Relaxed structures: P21/c Ba3P14(010) on Pm-3m RbHgF3(100)

2 cells of Ba3P14(010) on 6 of RbHgF3(100), with [100] along [011]; the film is strained by −1.9% and −3.9% in the plane and +2.9% along its normal. The learned potential PET-MAD placed the film on the substrate, for up to three pairs of terminations. DFT then relaxed up to 6 Å on each side of the interface, with the rest of the substrate held and the rest of the film rigid, and the same atoms of each slab alone.

The interface (18 Ba, 90 F, 30 Hg, 84 P and 30 Rb atoms), relaxed in r2SCAN+rVV10:
252
Lattice="4.5295 4.5295 0 -13.5885 13.5885 0 0 0 56" pbc="T T F"
F 2.247 2.269 6.825
F -2.282 6.798 6.825
F 2.248 6.798 6.825
F -6.812 11.328 6.825
F -2.282 11.328 6.825
F -6.812 15.857 6.825
Rb -0.012 4.524 7.248
Rb 4.517 4.524 7.248
Rb -4.542 9.053 7.248
Rb -0.012 9.053 7.248
Rb -9.071 13.583 7.248
Rb -4.542 13.583 7.248
Hg 2.257 2.265 9.044
Hg -2.272 6.794 9.044
Hg 2.257 6.794 9.044
Hg -6.802 11.324 9.044
Hg -2.272 11.324 9.044
Hg -6.802 15.853 9.044
F -0.007 2.247 9.164
F -2.286 4.529 9.162
F 2.244 4.529 9.162
F -4.536 6.776 9.164
F -0.007 6.776 9.164
F -6.816 9.058 9.162
F -2.286 9.058 9.162
F -9.066 11.306 9.164
F -4.536 11.306 9.164
F -11.345 13.588 9.162
F -6.816 13.588 9.162
F -9.066 15.835 9.164
F -2.265 2.267 11.316
F 2.265 2.267 11.316
F -6.794 6.796 11.316
F -2.265 6.796 11.316
F -11.324 11.326 11.316
F -6.794 11.326 11.316
Rb -0.007 4.522 11.41
Rb 4.523 4.522 11.41
Rb -4.536 9.052 11.41
Rb -0.007 9.052 11.41
Rb -9.066 13.581 11.41
Rb -4.536 13.581 11.41
Hg -2.265 2.265 13.577
F 0 2.265 13.577
Hg 2.265 2.265 13.577
F -2.265 4.529 13.577
F 2.265 4.529 13.577
Hg -6.794 6.794 13.577
F -4.53 6.794 13.577
Hg -2.265 6.794 13.577
F 0 6.794 13.577
F -6.794 9.059 13.577
F -2.265 9.059 13.577
Hg -11.324 11.324 13.577
F -9.059 11.324 13.577
Hg -6.794 11.324 13.577
F -4.53 11.324 13.577
F -11.324 13.589 13.577
F -6.794 13.588 13.577
F -9.059 15.853 13.577
Rb 0 0 15.842
F -2.265 2.265 15.842
F 2.265 2.265 15.842
Rb -4.529 4.529 15.842
Rb 0 4.529 15.842
F -6.794 6.794 15.842
F -2.265 6.794 15.842
Rb -9.059 9.059 15.842
Rb -4.53 9.059 15.842
F -11.324 11.324 15.842
F -6.794 11.324 15.842
Rb -9.059 13.589 15.842
Hg -2.265 2.265 18.107
F 0 2.265 18.107
Hg 2.265 2.265 18.107
F -2.265 4.529 18.107
F 2.265 4.529 18.107
Hg -6.794 6.794 18.107
F -4.53 6.794 18.107
Hg -2.265 6.794 18.107
F 0 6.794 18.107
F -6.794 9.059 18.107
F -2.265 9.059 18.107
Hg -11.324 11.324 18.107
F -9.059 11.324 18.107
Hg -6.794 11.324 18.107
F -4.53 11.324 18.107
F -11.324 13.589 18.107
F -6.794 13.588 18.107
F -9.059 15.853 18.107
Rb 0 0 20.371
F -2.265 2.265 20.371
F 2.265 2.265 20.371
Rb -4.529 4.529 20.371
Rb 0 4.529 20.371
F -6.794 6.794 20.371
F -2.265 6.794 20.371
Rb -9.059 9.059 20.371
Rb -4.53 9.059 20.371
F -11.324 11.324 20.371
F -6.794 11.324 20.371
Rb -9.059 13.589 20.371
Hg -2.265 2.265 22.636
F 0 2.265 22.636
Hg 2.265 2.265 22.636
F -2.265 4.529 22.636
F 2.265 4.529 22.636
Hg -6.794 6.794 22.636
F -4.53 6.794 22.636
Hg -2.265 6.794 22.636
F 0 6.794 22.636
F -6.794 9.059 22.636
F -2.265 9.059 22.636
Hg -11.324 11.324 22.636
F -9.059 11.324 22.636
Hg -6.794 11.324 22.636
F -4.53 11.324 22.636
F -11.324 13.589 22.636
F -6.794 13.588 22.636
F -9.059 15.853 22.636
Rb -8.947 9.056 24.52
Rb -4.541 8.992 24.611
Rb -13.494 13.545 24.619
Rb -9.045 13.523 24.74
Rb -0.163 4.81 24.784
F 2.037 7.018 24.837
F -2.447 7.168 24.834
Rb -0.071 8.777 24.826
F -7.237 11.121 24.813
F -10.858 15.568 24.884
F -11.294 11.759 25.065
F -5.45 6.642 25.878
F -4.173 11.286 25.913
F -6.63 13.421 25.914
F 0.176 2.336 26.048
F 2.29 4.629 26.054
F -6.608 9.131 26.406
F -2.454 4.818 26.484
Hg -6.432 11.302 26.897
Hg -1.767 2.351 27.003
Hg 2.307 2.73 27.032
Hg -3.145 6.714 27.088
Hg -6.538 15.443 27.1
F -0.909 7.514 27.314
F -8.768 15.694 27.284
Hg -6.866 7.089 27.413
F -8.853 12.446 27.527
F -3.441 8.617 28.113
P -9.361 9.62 28.149
F -11.416 14.607 28.394
F -4.721 6.103 28.771
P 1.555 7.171 28.975
P -5.532 12.237 28.963
Ba -9.151 14.116 29.211
P 2.957 4.125 29.388
P 0.991 5.105 29.39
Ba -1.267 8.57 29.454
P -3.536 11.446 29.451
P -8.571 10.441 29.97
P -1.34 2.979 30.374
P -7.428 8.634 30.65
P -0.509 0.94 30.695
P -6.405 12.497 30.949
P 0.488 5.591 31.464
P -4.803 13.75 31.67
Ba 2.006 2.825 32.116
P 2.427 6.306 32.093
Ba -4.654 9.665 32.108
P -4.218 5.575 32.162
P -11.135 12.329 32.169
P -9.731 13.821 32.847
P -2.87 7.091 32.883
P -1.666 10.567 33.098
P -8.526 17.306 33.184
Ba -1.345 4.377 34.012
P -0.338 8.941 33.996
P -7.162 15.694 34.041
Ba -8.171 11.224 34.081
P 0.819 0.911 34.446
P -5.96 7.749 34.38
P -3.83 7.445 34.849
P -10.625 14.239 34.849
P 1.756 4.283 35.053
P -5.038 11.077 35.053
P -3.906 5.416 35.656
P -10.7 12.21 35.656
P 1.83 6.314 35.857
P -4.965 13.108 35.857
P -0.301 6.654 36.274
P -7.095 13.448 36.274
P 0.732 3.294 36.682
Ba -2.475 10.011 36.669
P -6.062 10.088 36.682
Ba -9.27 16.805 36.669
P -0.589 4.935 37.53
P -7.384 11.729 37.53
P 2.765 5.899 37.816
P -4.029 12.694 37.816
P 1.342 4.452 38.526
P -5.452 11.246 38.526
Ba -3.556 3.902 38.688
Ba -10.351 10.697 38.688
P -3.911 7.875 38.87
P -10.705 14.669 38.87
P -5.344 6.434 39.575
P -12.138 13.228 39.575
P -1.981 7.378 39.856
P -8.775 14.172 39.856
Ba -0.097 2.311 40.72
P -3.302 9.02 40.719
Ba -6.891 9.105 40.72
P -10.096 15.815 40.719
P -2.283 5.662 41.113
P -9.077 12.456 41.113
P -4.412 6.005 41.534
P -11.206 12.799 41.534
P 1.33 6.906 41.731
P -5.464 13.701 41.731
P -4.332 8.033 42.344
P -11.126 14.827 42.344
P 1.252 4.878 42.538
P -5.543 11.672 42.538
P 3.381 4.531 42.961
P -3.413 11.325 42.961
Ba -1.228 7.999 43.344
Ba -8.022 14.793 43.344
P -2.171 3.368 43.368
P -8.965 10.162 43.368
P -0.829 1.719 44.212
P -7.624 8.513 44.212
P 0.304 5.268 44.509
P -6.491 12.062 44.509
P 1.739 6.709 45.181
P -5.055 13.503 45.181
Ba 2.162 2.683 45.284
Ba -4.632 9.477 45.284
P -4.453 5.647 45.661
P -11.248 12.442 45.661
P -2.911 7.05 46.237
P -9.706 13.844 46.237
P -1.78 10.764 46.804
P -8.574 17.558 46.804
Ba -1.634 4.353 47.241
Ba -8.428 11.148 47.241
P -0.471 9.166 47.685
P -7.265 15.96 47.685
P 0.963 1.228 47.878
P -5.831 8.023 47.878
P -3.7 7.616 48.245
P -10.495 14.41 48.245
P -3.819 5.623 49.163
P -10.613 12.417 49.163

The strained slab of P21/c Ba3P14(010) alone (18 Ba and 84 P atoms), relaxed in r2SCAN+rVV10:
102
Lattice="4.5295 4.5295 0 -13.5885 13.5885 0 0 0 34.56" pbc="T T F"
P 1.285 6.651 6.831
P -5.509 13.446 6.83
P 1.147 4.658 7.72
P -5.647 11.453 7.72
P 3.277 4.256 8.088
P -3.518 11.051 8.088
P -2.072 3.11 8.32
P -8.867 9.904 8.319
Ba -0.896 7.913 8.721
Ba -7.69 14.707 8.721
P -0.791 1.504 9.207
P -7.585 8.298 9.207
P 0.338 5.226 9.739
P -6.456 12.021 9.739
P 1.873 6.62 10.353
P -4.921 13.414 10.353
Ba 2.056 2.803 10.661
Ba -4.738 9.597 10.661
P -4.315 5.609 10.782
P -11.109 12.403 10.782
P -2.864 7.032 11.464
P -9.659 13.826 11.464
P -1.731 10.594 11.757
P -8.526 17.388 11.757
Ba -1.333 4.297 12.576
P -0.389 8.944 12.609
Ba -8.127 11.091 12.576
P -7.183 15.739 12.609
P 0.846 0.955 13.047
P -5.949 7.749 13.047
P -3.807 7.429 13.432
P -10.601 14.224 13.432
P 1.78 4.268 13.636
P -5.015 11.062 13.636
P -3.882 5.4 14.239
P -10.676 12.194 14.239
P 1.853 6.298 14.44
P -4.941 13.092 14.44
P -0.277 6.638 14.857
P -7.071 13.432 14.857
P 0.756 3.278 15.265
Ba -2.452 9.996 15.252
P -6.039 10.072 15.265
Ba -9.246 16.79 15.252
P -0.566 4.919 16.113
P -7.36 11.713 16.113
P 2.789 5.884 16.399
P -4.005 12.678 16.399
P 1.365 4.436 17.109
P -5.429 11.231 17.109
Ba -3.533 3.887 17.271
Ba -10.327 10.681 17.271
P -3.887 7.859 17.453
P -10.681 14.653 17.453
P -5.32 6.418 18.158
P -12.114 13.213 18.158
P -1.958 7.362 18.439
P -8.752 14.156 18.439
Ba -0.074 2.295 19.303
P -3.279 9.005 19.302
Ba -6.868 9.089 19.303
P -10.073 15.799 19.302
P -2.26 5.646 19.696
P -9.054 12.44 19.696
P -4.388 5.989 20.117
P -11.183 12.784 20.117
P 1.353 6.891 20.314
P -5.441 13.685 20.314
P -4.308 8.017 20.927
P -11.102 14.812 20.927
P 1.275 4.862 21.122
P -5.519 11.657 21.122
P 3.405 4.515 21.544
P -3.39 11.309 21.544
Ba -1.204 7.983 21.927
Ba -7.999 14.777 21.927
P -2.147 3.352 21.951
P -8.941 10.147 21.951
P -0.806 1.704 22.795
P -7.6 8.498 22.795
P 0.327 5.252 23.092
P -6.467 12.047 23.092
P 1.763 6.693 23.764
P -5.032 13.487 23.764
Ba 2.186 2.667 23.867
Ba -4.609 9.462 23.867
P -4.43 5.632 24.244
P -11.224 12.426 24.244
P -2.888 7.034 24.821
P -9.682 13.828 24.821
P -1.756 10.748 25.388
P -8.55 17.542 25.388
Ba -1.61 4.338 25.824
Ba -8.405 11.132 25.824
P -0.447 9.15 26.269
P -7.241 15.944 26.269
P 0.987 1.213 26.461
P -5.808 8.007 26.461
P -3.677 7.6 26.828
P -10.471 14.395 26.828
P -3.795 5.607 27.746
P -10.589 12.402 27.746

The interface (18 Ba, 90 F, 30 Hg, 84 P and 30 Rb atoms), relaxed in r2SCAN+rVV10:
252
Lattice="4.5295 4.5295 0 -13.5885 13.5885 0 0 0 57.6" pbc="T T F"
Hg 2.259 2.261 7.228
Hg -2.271 6.791 7.228
Hg 2.259 6.791 7.228
Hg -6.8 11.32 7.228
Hg -2.271 11.32 7.228
Hg -6.8 15.85 7.228
F -0.006 2.257 7.31
F -2.271 4.522 7.298
F 2.259 4.522 7.298
F -4.535 6.787 7.31
F -0.006 6.787 7.31
F -6.8 9.052 7.298
F -2.271 9.052 7.298
F -9.065 11.316 7.31
F -4.535 11.316 7.31
F -11.33 13.581 7.298
F -6.8 13.581 7.298
F -9.065 15.845 7.31
F 2.259 2.259 9.528
Rb -0.006 4.523 9.464
Rb 4.524 4.523 9.464
F -2.27 6.789 9.528
F 2.259 6.789 9.528
Rb -4.535 9.052 9.464
Rb -0.006 9.052 9.464
F -6.8 11.318 9.528
F -2.27 11.318 9.528
Rb -9.065 13.582 9.464
Rb -4.535 13.582 9.464
F -6.8 15.848 9.528
Hg -2.265 2.265 11.779
F 0 2.265 11.779
Hg 2.265 2.265 11.779
F -2.265 4.529 11.779
F 2.265 4.529 11.779
Hg -6.794 6.794 11.779
F -4.53 6.794 11.779
Hg -2.265 6.794 11.779
F 0 6.794 11.779
F -6.794 9.059 11.779
F -2.265 9.059 11.779
Hg -11.324 11.324 11.779
F -9.059 11.324 11.779
Hg -6.794 11.324 11.779
F -4.53 11.324 11.779
F -11.324 13.589 11.779
F -6.794 13.588 11.779
F -9.059 15.853 11.779
Rb 0 0 14.044
F -2.265 2.265 14.044
F 2.265 2.265 14.044
Rb -4.529 4.529 14.044
Rb 0 4.529 14.044
F -6.794 6.794 14.044
F -2.265 6.794 14.044
Rb -9.059 9.059 14.044
Rb -4.53 9.059 14.044
F -11.324 11.324 14.044
F -6.794 11.324 14.044
Rb -9.059 13.589 14.044
Hg -2.265 2.265 16.309
F 0 2.265 16.309
Hg 2.265 2.265 16.309
F -2.265 4.529 16.309
F 2.265 4.529 16.309
Hg -6.794 6.794 16.309
F -4.53 6.794 16.309
Hg -2.265 6.794 16.309
F 0 6.794 16.309
F -6.794 9.059 16.309
F -2.265 9.059 16.309
Hg -11.324 11.324 16.309
F -9.059 11.324 16.309
Hg -6.794 11.324 16.309
F -4.53 11.324 16.309
F -11.324 13.589 16.309
F -6.794 13.588 16.309
F -9.059 15.853 16.309
Rb 0 0 18.573
F -2.265 2.265 18.573
F 2.265 2.265 18.573
Rb -4.529 4.529 18.573
Rb 0 4.529 18.573
F -6.794 6.794 18.573
F -2.265 6.794 18.573
Rb -9.059 9.059 18.573
Rb -4.53 9.059 18.573
F -11.324 11.324 18.573
F -6.794 11.324 18.573
Rb -9.059 13.589 18.573
Hg -2.265 2.265 20.838
F 0 2.265 20.838
Hg 2.265 2.265 20.838
F -2.265 4.529 20.838
F 2.265 4.529 20.838
Hg -6.794 6.794 20.838
F -4.53 6.794 20.838
Hg -2.265 6.794 20.838
F 0 6.794 20.838
F -6.794 9.059 20.838
F -2.265 9.059 20.838
Hg -11.324 11.324 20.838
F -9.059 11.324 20.838
Hg -6.794 11.324 20.838
F -4.53 11.324 20.838
F -11.324 13.589 20.838
F -6.794 13.588 20.838
F -9.059 15.853 20.838
Rb 0.029 0.2 22.881
Rb -9.008 9.012 22.901
Rb 0.123 4.561 23.016
F -6.644 7 23.034
Rb -4.71 9.063 23.01
Rb -0.078 9.114 22.984
F -10.8 11.264 23.032
Rb -9.068 13.636 22.992
F -2.086 2.16 23.11
F -2.19 6.222 23.14
F -7.276 11.37 23.142
F 2.078 2.375 23.187
F -2.416 8.968 24.581
F -8.858 16.249 24.649
F -4.713 11.364 24.772
F -4.621 6.609 25.207
F 0.099 6.878 25.229
F -6.936 8.997 25.159
Hg -2.422 11.204 25.204
Hg -11.308 11.348 25.245
Hg -2.302 6.762 25.261
Hg -7.01 11.297 25.301
F -11.094 13.604 25.293
Hg -2.164 2.427 25.384
F 0.119 2.483 25.446
F -7.198 13.682 25.365
Hg -11.12 15.96 25.366
F 2.353 4.774 25.668
F -2.267 4.472 26.057
F -9.329 11.222 26.113
Rb -4.637 13.169 27.148
Rb -13.297 13.639 27.055
Rb -4.659 8.943 27.195
F -2.677 10.894 27.313
F -10.193 15.816 27.27
F -2.337 7.186 27.356
Rb -0.368 9.194 27.366
F -6.658 11.347 27.395
Rb 0.054 5.077 27.49
Rb -8.716 13.49 27.736
F 0.553 7.234 29.114
F -6.418 14.197 29.176
P -0.283 2.306 29.588
P -7.061 8.985 29.668
P 3.998 4.803 30.358
P -2.792 11.478 30.4
P -12.001 13.268 30.581
P -5.192 6.403 30.654
P 1.01 3.115 31.093
Ba -2.952 3.244 31.143
P -5.825 9.817 31.205
Ba -9.749 10.003 31.155
P -11.353 14.947 31.761
P -4.59 8.066 31.878
P 3.312 5.288 32.406
P -3.528 11.993 32.437
P 0.443 2.007 32.992
P -6.406 8.692 33.09
Ba -1.844 9.509 33.293
Ba -8.628 16.331 33.266
P -1.435 5.45 33.369
P -8.229 12.247 33.365
P -0.018 6.907 34.07
P -6.815 13.707 34.07
P -3.373 5.914 34.358
P -10.167 12.719 34.352
Ba 1.54 4.229 35.21
P -2.032 4.276 35.219
Ba -5.259 11.007 35.203
P -8.831 11.076 35.216
P -3.08 7.615 35.635
P -9.871 14.423 35.623
P -0.942 7.312 36.042
P -7.736 14.106 36.042
P -2.15 10.944 36.247
P -8.944 17.738 36.247
P -1.018 5.283 36.85
P -7.812 12.077 36.85
P 0.188 1.651 37.051
P -6.606 8.445 37.051
P -1.942 1.991 37.467
P -8.736 8.785 37.467
Ba -4.117 5.348 37.862
P -3.174 9.955 37.875
Ba -10.911 12.143 37.862
P -9.968 16.749 37.875
P 2.299 4.802 38.723
P -4.496 11.596 38.723
P 1.124 1.237 39.01
P -5.67 8.031 39.01
P 4.23 4.319 39.719
P -2.564 11.113 39.719
Ba -0.668 3.769 39.881
Ba -7.463 10.563 39.881
P -1.023 7.742 40.064
P -7.817 14.536 40.064
P -2.456 6.301 40.769
P -9.25 13.095 40.769
P 0.907 7.245 41.05
P -5.887 14.039 41.05
P -0.414 8.887 41.913
Ba -4.003 8.972 41.914
P -7.208 15.682 41.913
Ba -10.798 15.766 41.914
P 0.605 5.529 42.307
P -6.189 12.323 42.307
P -1.524 5.872 42.727
P -8.318 12.666 42.727
P -0.312 2.244 42.924
P -7.106 9.038 42.924
P -1.444 7.9 43.538
P -8.238 14.694 43.538
P 4.14 4.745 43.732
P -2.655 11.539 43.732
P -5.055 6.662 44.155
P -11.849 13.457 44.155
Ba -2.87 3.336 44.538
Ba -9.664 10.13 44.538
P 0.717 3.235 44.561
P -6.077 10.029 44.561
P -4.736 8.38 45.406
P -11.53 15.174 45.406
P 3.192 5.135 45.703
P -3.603 11.929 45.703
P 0.098 2.046 46.374
P -6.697 8.84 46.374
Ba -1.744 9.344 46.477
Ba -8.538 16.139 46.477
P -1.565 5.514 46.855
P -8.359 12.309 46.855
P -0.023 6.916 47.431
P -6.818 13.711 47.431
P -3.421 6.101 47.998
P -10.215 12.895 47.998
Ba 1.254 4.22 48.435
Ba -5.54 11.014 48.435
P -2.112 4.503 48.879
P -8.906 11.297 48.879
P -2.943 7.889 49.072
P -9.738 14.684 49.072
P -0.812 7.483 49.438
P -7.607 14.277 49.438
P -0.931 5.49 50.356
P -7.725 12.284 50.356
